Relaxed structures from a DFT study of CH3C(C)CC(CH2)CH2 adsorbed on Ru(10-15)

They can include metastable forms and reference structures, such as a clean host or a free molecule. Learned potentials proposed many of the starting structures, and made any amorphous part.

A slab (C7H7Ru80), relaxed in rev-vdW-DF2 with the first 40 atoms held:
94
Lattice="12.5651 0 0 -1.1695 10.7792 0 0 0 25" pbc="T T F"
Ru 6.883 0.747 6
Ru 6.591 3.442 6
Ru 6.299 6.136 6
Ru 6.006 8.831 6
Ru 0.308 0.034 6.134
Ru 0.016 2.728 6.134
Ru -0.276 5.423 6.134
Ru -0.569 8.118 6.134
Ru 4.544 1.856 6.803
Ru 4.252 4.551 6.803
Ru 3.96 7.246 6.803
Ru 3.667 9.941 6.803
Ru 10.535 1.143 6.937
Ru 10.242 3.838 6.937
Ru 9.95 6.533 6.937
Ru 9.657 9.227 6.937
Ru 2.498 0.271 7.607
Ru 2.205 2.966 7.607
Ru 1.913 5.661 7.607
Ru 1.621 8.355 7.607
Ru 8.196 2.252 7.741
Ru 7.903 4.947 7.741
Ru 7.611 7.642 7.741
Ru 7.318 10.337 7.741
Ru 0.159 1.381 8.411
Ru -0.134 4.075 8.411
Ru -0.426 6.77 8.411
Ru -0.718 9.465 8.411
Ru 6.149 0.667 8.544
Ru 5.857 3.362 8.544
Ru 5.564 6.057 8.544
Ru 5.272 8.752 8.544
Ru 10.385 2.49 9.214
Ru 10.092 5.185 9.214
Ru 9.8 7.88 9.214
Ru 9.508 10.574 9.214
Ru 3.81 1.777 9.348
Ru 3.518 4.471 9.348
Ru 3.225 7.166 9.348
Ru 2.933 9.861 9.348
Ru 8.35 0.909 10.012
Ru 8.048 3.6 10.008
Ru 7.747 6.288 9.989
Ru 7.453 9.008 10.003
Ru 1.769 0.197 10.114
Ru 1.473 2.888 10.116
Ru 1.175 5.582 10.119
Ru 0.886 8.279 10.121
Ru 6.004 2.008 10.801
Ru 5.699 4.688 10.793
Ru 5.417 7.408 10.776
Ru 5.12 10.1 10.794
Ru 11.969 1.301 10.938
Ru 11.676 4.003 10.945
Ru 11.413 6.689 10.916
Ru 11.107 9.38 10.939
Ru 3.324 5.792 11.626
Ru 3.04 8.531 11.636
Ru 3.936 0.415 11.673
Ru 9.63 2.421 11.736
Ru 3.638 3.121 11.67
Ru 9.07 7.846 11.681
Ru 8.748 10.497 11.745
Ru 9.355 5.108 11.752
Ru 1.569 1.536 12.334
Ru 1.278 4.228 12.339
Ru 0.981 6.924 12.337
Ru 0.712 9.637 12.335
Ru 7.56 0.798 12.469
Ru 7.243 3.48 12.473
Ru 7.019 6.177 12.478
Ru 6.774 8.851 12.513
Ru 11.898 2.656 13.085
Ru 11.517 5.389 13.105
Ru 11.221 8.006 13.098
Ru 11.021 10.735 13.081
Ru 5.32 1.926 13.226
Ru 5.024 4.596 13.268
C 9.476 6.665 13.325
Ru 4.654 7.313 13.256
Ru 4.456 10.042 13.279
C 7.234 7.556 14.149
C 8.365 6.673 14.311
C 5.954 7.434 14.917
C 5.274 6.147 15.089
C 5.104 8.61 15.095
H 5.929 5.246 15.165
H 5.646 9.578 15.17
H 8.781 4.791 15.301
C 8.565 5.839 15.558
H 4.426 6.112 15.782
H 4.269 8.516 15.798
H 9.444 6.23 16.097
H 7.708 5.882 16.241

A slab (C7H7Ru80), relaxed in rev-vdW-DF2 with the first 40 atoms held:
94
Lattice="12.5651 0 0 -1.1695 10.7792 0 0 0 25" pbc="T T F"
Ru 6.883 0.747 6
Ru 6.591 3.442 6
Ru 6.299 6.136 6
Ru 6.006 8.831 6
Ru 0.308 0.034 6.134
Ru 0.016 2.728 6.134
Ru -0.276 5.423 6.134
Ru -0.569 8.118 6.134
Ru 4.544 1.856 6.803
Ru 4.252 4.551 6.803
Ru 3.96 7.246 6.803
Ru 3.667 9.941 6.803
Ru 10.535 1.143 6.937
Ru 10.242 3.838 6.937
Ru 9.95 6.533 6.937
Ru 9.657 9.227 6.937
Ru 2.498 0.271 7.607
Ru 2.205 2.966 7.607
Ru 1.913 5.661 7.607
Ru 1.621 8.355 7.607
Ru 8.196 2.252 7.741
Ru 7.903 4.947 7.741
Ru 7.611 7.642 7.741
Ru 7.318 10.337 7.741
Ru 0.159 1.381 8.411
Ru -0.134 4.075 8.411
Ru -0.426 6.77 8.411
Ru -0.718 9.465 8.411
Ru 6.149 0.667 8.544
Ru 5.857 3.362 8.544
Ru 5.564 6.057 8.544
Ru 5.272 8.752 8.544
Ru 10.385 2.49 9.214
Ru 10.092 5.185 9.214
Ru 9.8 7.88 9.214
Ru 9.508 10.574 9.214
Ru 3.81 1.777 9.348
Ru 3.518 4.471 9.348
Ru 3.225 7.166 9.348
Ru 2.933 9.861 9.348
Ru 8.348 0.897 10.004
Ru 8.052 3.597 10.011
Ru 7.766 6.29 9.988
Ru 7.456 8.994 10.01
Ru 1.761 0.202 10.094
Ru 1.476 2.89 10.133
Ru 1.18 5.582 10.128
Ru 0.883 8.287 10.128
Ru 6.004 2.002 10.798
Ru 5.715 4.712 10.796
Ru 5.424 7.388 10.797
Ru 5.109 10.105 10.816
Ru 11.964 1.312 10.93
Ru 11.674 3.993 10.941
Ru 11.396 6.657 10.929
Ru 11.095 9.42 10.909
Ru 3.643 3.116 11.643
Ru 3.328 5.793 11.64
Ru 3.897 0.419 11.658
Ru 9.622 2.4 11.739
Ru 9.336 5.1 11.741
Ru 9.001 7.793 11.718
Ru 3.061 8.51 11.656
Ru 8.746 10.484 11.74
Ru 1.556 1.527 12.332
Ru 1.266 4.226 12.339
Ru 1.01 6.957 12.382
Ru 0.657 9.594 12.377
Ru 7.595 0.836 12.469
Ru 7.252 3.505 12.478
Ru 7.062 6.161 12.458
Ru 6.674 8.904 12.482
Ru 11.898 2.659 13.081
Ru 11.594 5.334 13.14
Ru 11.139 8.026 13.069
Ru 10.96 10.759 13.134
Ru 5.33 1.898 13.228
Ru 5.036 4.658 13.222
Ru 4.769 7.266 13.246
Ru 4.394 10.025 13.281
C 3.199 8.38 13.717
C 0.807 8.499 14.163
C 2.071 8.012 14.541
C -0.462 8.254 14.893
C 11.567 6.906 15.029
C 11.167 9.366 14.973
H -0.914 10.367 15.13
H -0.252 6.093 15.162
H 2.579 6.213 15.623
H 10.66 6.779 15.628
H 10.259 9.225 15.566
C 2.332 7.268 15.829
H 3.2 7.707 16.344
H 1.464 7.301 16.502

A slab (C7H7Ru80), relaxed in rev-vdW-DF2 with the first 40 atoms held:
94
Lattice="12.5651 0 0 -1.1695 10.7792 0 0 0 25" pbc="T T F"
Ru 6.883 0.747 6
Ru 6.591 3.442 6
Ru 6.299 6.136 6
Ru 6.006 8.831 6
Ru 0.308 0.034 6.134
Ru 0.016 2.728 6.134
Ru -0.276 5.423 6.134
Ru -0.569 8.118 6.134
Ru 4.544 1.856 6.803
Ru 4.252 4.551 6.803
Ru 3.96 7.246 6.803
Ru 3.667 9.941 6.803
Ru 10.535 1.143 6.937
Ru 10.242 3.838 6.937
Ru 9.95 6.533 6.937
Ru 9.657 9.227 6.937
Ru 2.498 0.271 7.607
Ru 2.205 2.966 7.607
Ru 1.913 5.661 7.607
Ru 1.621 8.355 7.607
Ru 8.196 2.252 7.741
Ru 7.903 4.947 7.741
Ru 7.611 7.642 7.741
Ru 7.318 10.337 7.741
Ru 0.159 1.381 8.411
Ru -0.134 4.075 8.411
Ru -0.426 6.77 8.411
Ru -0.718 9.465 8.411
Ru 6.149 0.667 8.544
Ru 5.857 3.362 8.544
Ru 5.564 6.057 8.544
Ru 5.272 8.752 8.544
Ru 10.385 2.49 9.214
Ru 10.092 5.185 9.214
Ru 9.8 7.88 9.214
Ru 9.508 10.574 9.214
Ru 3.81 1.777 9.348
Ru 3.518 4.471 9.348
Ru 3.225 7.166 9.348
Ru 2.933 9.861 9.348
Ru 8.348 0.894 10.005
Ru 8.05 3.597 10.008
Ru 7.766 6.294 9.991
Ru 7.456 8.99 10.012
Ru 1.764 0.212 10.083
Ru 1.474 2.891 10.129
Ru 1.179 5.586 10.137
Ru 0.888 8.275 10.117
Ru 6.003 2.002 10.798
Ru 5.715 4.713 10.795
Ru 5.424 7.387 10.799
Ru 5.111 10.102 10.818
Ru 11.957 1.305 10.929
Ru 11.675 3.992 10.938
Ru 11.404 6.669 10.928
Ru 11.088 9.409 10.885
Ru 3.635 3.112 11.648
Ru 3.323 5.794 11.646
Ru 3.899 0.415 11.654
Ru 9.622 2.396 11.74
Ru 9.33 5.097 11.747
Ru 9.02 7.791 11.745
Ru 3.055 8.506 11.655
Ru 8.754 10.483 11.742
Ru 1.569 1.545 12.322
Ru 1.267 4.214 12.339
Ru 0.651 9.608 12.314
Ru 0.99 6.962 12.417
Ru 7.591 0.837 12.472
Ru 7.252 3.506 12.475
Ru 7.061 6.162 12.46
Ru 6.671 8.897 12.488
Ru 11.885 2.655 13.089
Ru 11.563 5.304 13.089
Ru 11.129 7.979 13.086
Ru 10.955 10.708 13.13
Ru 5.324 1.896 13.227
Ru 5.032 4.655 13.22
Ru 4.755 7.269 13.251
Ru 4.394 10.015 13.278
C 3.167 8.362 13.706
C 0.805 8.713 14.147
C 2.012 8.102 14.539
C -0.458 8.862 14.907
C -0.923 10.242 15.114
C 11.323 7.715 15.248
H 1.05 0.177 15.338
H -0.727 6.771 15.457
H 2.6 6.383 15.697
H 10.384 7.862 15.79
H 10.79 10.331 15.804
C 2.218 7.403 15.86
H 1.292 7.348 16.445
H 2.975 7.943 16.451

A slab (C7H7Ru80), relaxed in rev-vdW-DF2 with the first 40 atoms held:
94
Lattice="12.5651 0 0 -1.1695 10.7792 0 0 0 25" pbc="T T F"
Ru 6.883 0.747 6
Ru 6.591 3.442 6
Ru 6.299 6.136 6
Ru 6.006 8.831 6
Ru 0.308 0.034 6.134
Ru 0.016 2.728 6.134
Ru -0.276 5.423 6.134
Ru -0.569 8.118 6.134
Ru 4.544 1.856 6.803
Ru 4.252 4.551 6.803
Ru 3.96 7.246 6.803
Ru 3.667 9.941 6.803
Ru 10.535 1.143 6.937
Ru 10.242 3.838 6.937
Ru 9.95 6.533 6.937
Ru 9.657 9.227 6.937
Ru 2.498 0.271 7.607
Ru 2.205 2.966 7.607
Ru 1.913 5.661 7.607
Ru 1.621 8.355 7.607
Ru 8.196 2.252 7.741
Ru 7.903 4.947 7.741
Ru 7.611 7.642 7.741
Ru 7.318 10.337 7.741
Ru 0.159 1.381 8.411
Ru -0.134 4.075 8.411
Ru -0.426 6.77 8.411
Ru -0.718 9.465 8.411
Ru 6.149 0.667 8.544
Ru 5.857 3.362 8.544
Ru 5.564 6.057 8.544
Ru 5.272 8.752 8.544
Ru 10.385 2.49 9.214
Ru 10.092 5.185 9.214
Ru 9.8 7.88 9.214
Ru 9.508 10.574 9.214
Ru 3.81 1.777 9.348
Ru 3.518 4.471 9.348
Ru 3.225 7.166 9.348
Ru 2.933 9.861 9.348
Ru 8.349 0.905 10.011
Ru 8.047 3.6 10.002
Ru 7.764 6.297 10.011
Ru 7.479 8.991 10.01
Ru 1.766 0.187 10.112
Ru 1.477 2.883 10.125
Ru 1.188 5.585 10.122
Ru 0.891 8.28 10.114
Ru 5.981 2.002 10.766
Ru 5.685 4.717 10.767
Ru 5.417 7.412 10.793
Ru 5.126 10.094 10.795
Ru 11.977 1.306 10.942
Ru 11.699 3.995 10.914
Ru 11.396 6.684 10.941
Ru 11.092 9.383 10.943
Ru 3.629 3.123 11.626
Ru 3.922 0.43 11.652
Ru 3.34 5.806 11.654
Ru 9.045 7.793 11.747
Ru 3.055 8.511 11.653
Ru 8.751 10.496 11.748
Ru 9.64 2.424 11.766
Ru 9.351 5.092 11.766
Ru 1.613 1.514 12.326
Ru 1.29 4.23 12.333
Ru 1.025 6.949 12.325
Ru 0.692 9.617 12.334
Ru 7.247 3.513 12.445
Ru 7.548 0.794 12.459
Ru 6.959 6.235 12.458
Ru 6.69 8.906 12.469
Ru 11.865 2.671 13.095
Ru 11.575 5.326 13.093
Ru 11.32 8.023 13.08
Ru 11.021 10.76 13.079
Ru 4.734 7.353 13.223
Ru 4.448 10.002 13.224
Ru 5.278 1.903 13.264
Ru 4.981 4.661 13.266
C 10.117 3.823 13.443
C 7.902 3.581 14.336
C 9.229 3.727 14.614
C 6.624 3.444 15.002
C 6.095 2.116 15.251
C 5.827 4.629 15.253
H 6.843 1.34 15.445
H 6.394 5.546 15.443
H 5.227 2.076 15.926
H 4.971 4.486 15.928
C 9.805 3.793 16.001
H 10.344 4.745 16.149
H 10.539 2.984 16.154
H 9.021 3.709 16.766

A slab (C7H7Ru80), relaxed in rev-vdW-DF2 with the first 40 atoms held:
94
Lattice="12.5651 0 0 -1.1695 10.7792 0 0 0 25" pbc="T T F"
Ru 6.883 0.747 6
Ru 6.591 3.442 6
Ru 6.299 6.136 6
Ru 6.006 8.831 6
Ru 0.308 0.034 6.134
Ru 0.016 2.728 6.134
Ru -0.276 5.423 6.134
Ru -0.569 8.118 6.134
Ru 4.544 1.856 6.803
Ru 4.252 4.551 6.803
Ru 3.96 7.246 6.803
Ru 3.667 9.941 6.803
Ru 10.535 1.143 6.937
Ru 10.242 3.838 6.937
Ru 9.95 6.533 6.937
Ru 9.657 9.227 6.937
Ru 2.498 0.271 7.607
Ru 2.205 2.966 7.607
Ru 1.913 5.661 7.607
Ru 1.621 8.355 7.607
Ru 8.196 2.252 7.741
Ru 7.903 4.947 7.741
Ru 7.611 7.642 7.741
Ru 7.318 10.337 7.741
Ru 0.159 1.381 8.411
Ru -0.134 4.075 8.411
Ru -0.426 6.77 8.411
Ru -0.718 9.465 8.411
Ru 6.149 0.667 8.544
Ru 5.857 3.362 8.544
Ru 5.564 6.057 8.544
Ru 5.272 8.752 8.544
Ru 10.385 2.49 9.214
Ru 10.092 5.185 9.214
Ru 9.8 7.88 9.214
Ru 9.508 10.574 9.214
Ru 3.81 1.777 9.348
Ru 3.518 4.471 9.348
Ru 3.225 7.166 9.348
Ru 2.933 9.861 9.348
Ru 8.344 0.911 10.012
Ru 8.034 3.606 9.989
Ru 7.768 6.299 10.01
Ru 7.472 8.997 10.013
Ru 1.75 0.178 10.097
Ru 1.472 2.878 10.142
Ru 1.179 5.58 10.133
Ru 0.891 8.272 10.118
Ru 5.985 2.011 10.805
Ru 5.706 4.718 10.792
Ru 5.42 7.413 10.787
Ru 5.124 10.112 10.788
Ru 11.973 1.274 10.917
Ru 11.667 3.99 10.947
Ru 11.381 6.682 10.926
Ru 11.089 9.375 10.932
Ru 3.901 0.443 11.617
Ru 3.653 3.125 11.585
Ru 3.339 5.82 11.649
Ru 3.042 8.519 11.648
Ru 9.338 5.109 11.74
Ru 9.053 7.798 11.735
Ru 9.571 2.428 11.75
Ru 8.745 10.507 11.753
Ru 1.003 6.966 12.326
Ru 0.694 9.614 12.322
Ru 1.566 1.536 12.4
Ru 1.367 4.222 12.378
Ru 7.548 0.814 12.475
Ru 7.275 3.526 12.465
Ru 6.963 6.219 12.467
Ru 6.649 8.927 12.473
Ru 11.668 2.463 13.146
Ru 11.317 8.014 13.084
Ru 11 10.697 13.084
Ru 5.047 4.729 13.25
Ru 11.518 5.395 13.171
Ru 4.736 7.349 13.218
Ru 4.428 10.04 13.225
Ru 5.2 1.949 13.344
C 0.094 3.95 13.978
C 2.177 2.644 14.061
C 1.353 3.669 14.642
C 3.514 2.356 14.665
H 3.279 0.195 14.758
C 4.503 3.393 14.946
C 3.967 1.021 14.955
H 4.094 4.452 15.002
H 2.183 5.424 15.617
H 4.631 0.889 15.817
H 5.21 3.218 15.765
C 1.693 4.471 15.878
H 0.765 4.723 16.41
H 2.35 3.912 16.557
